Relaxed structures: ScOBr on PdSe2

In the stack, the two sheets are strained by up to about 3% to share a cell.

The stack (Br28O28Pd12Sc28Se24), relaxed in r2SCAN+rVV10:
120
Lattice="13.1252 0 0 -6.0947 15.0364 0 0 0 24.6802" pbc="T T F"
Se 6.16 0.833 6.987
Se 9.544 1.032 7.01
Se 0.758 3.355 6.961
Se 4.145 3.551 6.993
Se 8.508 5.829 7.003
Se -1.243 6.055 7.007
Se 3.106 8.335 6.998
Se 6.498 8.554 7
Se -2.301 10.841 6.993
Se 1.077 11.044 6.95
Se 5.456 13.344 7.011
Se -4.305 13.557 6.977
Pd -0.713 12.522 7.745
Pd 0.002 -0.001 7.763
Pd 3.868 1.26 7.755
Pd 7.744 2.501 7.783
Pd -1.52 3.763 7.776
Pd 2.341 5.02 7.778
Pd 6.22 6.264 7.766
Pd 10.076 7.516 7.782
Pd 0.815 8.771 7.776
Pd 4.688 10.016 7.768
Pd 8.548 11.276 7.789
Pd 3.166 13.775 7.761
Se 11.336 1.469 8.54
Se 1.575 1.706 8.488
Se 5.941 3.978 8.525
Se 3.934 6.696 8.536
Se -1.477 9.209 8.539
Se 2.861 11.475 8.487
Se -2.518 14.006 8.504
Se 0.873 14.195 8.495
Se 9.32 4.193 8.556
Se 0.534 6.486 8.56
Se 8.27 8.98 8.557
Se 6.257 11.702 8.56
Br 5.261 8.77 11.849
Br 6.853 0.207 11.899
Br 1.773 1.202 11.902
Br 9.733 2.324 11.872
Br 4.601 3.388 11.88
Br -0.491 4.448 11.853
Br 7.492 5.548 11.854
Br 2.374 6.614 11.872
Br -2.732 7.678 11.854
Br 0.165 9.833 11.865
Br 8.152 10.919 11.866
Br 3.024 12.011 11.901
Br -2.065 13.022 11.893
Br 5.901 14.138 11.866
Sc 0.308 0.166 13.849
Sc 11.193 3.393 13.833
Sc 6.067 4.465 13.834
Sc 0.943 5.537 13.836
Sc 8.948 6.614 13.828
Sc 3.828 7.691 13.832
Sc -1.293 8.763 13.83
Sc 6.706 9.837 13.83
Sc 1.585 10.911 13.848
Sc -3.537 11.984 13.846
Sc 8.313 1.246 13.852
Sc 3.191 2.317 13.857
Sc 4.469 13.064 13.85
Sc -0.658 14.134 13.858
O 4.312 0.706 14.516
O 12.312 1.782 14.503
O 7.19 2.859 14.507
O 2.065 3.93 14.507
O 10.069 5.005 14.497
O 4.947 6.078 14.498
O -0.176 7.151 14.499
O 7.828 8.225 14.495
O 2.706 9.299 14.504
O -2.417 10.37 14.502
O 5.587 11.446 14.504
O 0.464 12.521 14.512
O -4.662 13.593 14.509
O 3.342 14.671 14.51
O 9.755 2.322 15.042
O 4.631 3.395 15.046
O -0.497 4.467 15.033
O 7.509 5.542 15.029
O 2.386 6.615 15.033
O -2.738 7.688 15.027
O 5.268 8.762 15.028
O 0.142 9.834 15.036
O 8.145 10.907 15.036
O 5.903 14.132 15.049
O 6.876 0.171 15.056
O 1.745 1.244 15.054
O 3.027 11.984 15.051
O -2.102 13.057 15.052
Sc 10.875 0.711 15.707
Sc 5.754 1.784 15.711
Sc 0.625 2.857 15.705
Sc 8.631 3.933 15.7
Sc 3.507 5.007 15.702
Sc -1.617 6.079 15.697
Sc 6.389 7.152 15.696
Sc 1.266 8.223 15.7
Sc 9.268 9.297 15.698
Sc 4.148 10.372 15.703
Sc -0.978 11.445 15.706
Sc 7.027 12.518 15.706
Sc 1.905 13.595 15.711
Sc -3.224 14.669 15.711
Br 4.309 0.71 17.678
Br 12.311 1.785 17.675
Br 7.192 2.86 17.674
Br 2.065 3.933 17.672
Br 10.069 5.007 17.669
Br 4.947 6.081 17.668
Br -0.178 7.152 17.668
Br 7.825 8.225 17.667
Br 2.702 9.299 17.67
Br -2.423 10.372 17.671
Br 5.582 11.447 17.673
Br 0.458 12.521 17.676
Br -4.666 13.595 17.677
Br 3.34 14.673 17.677
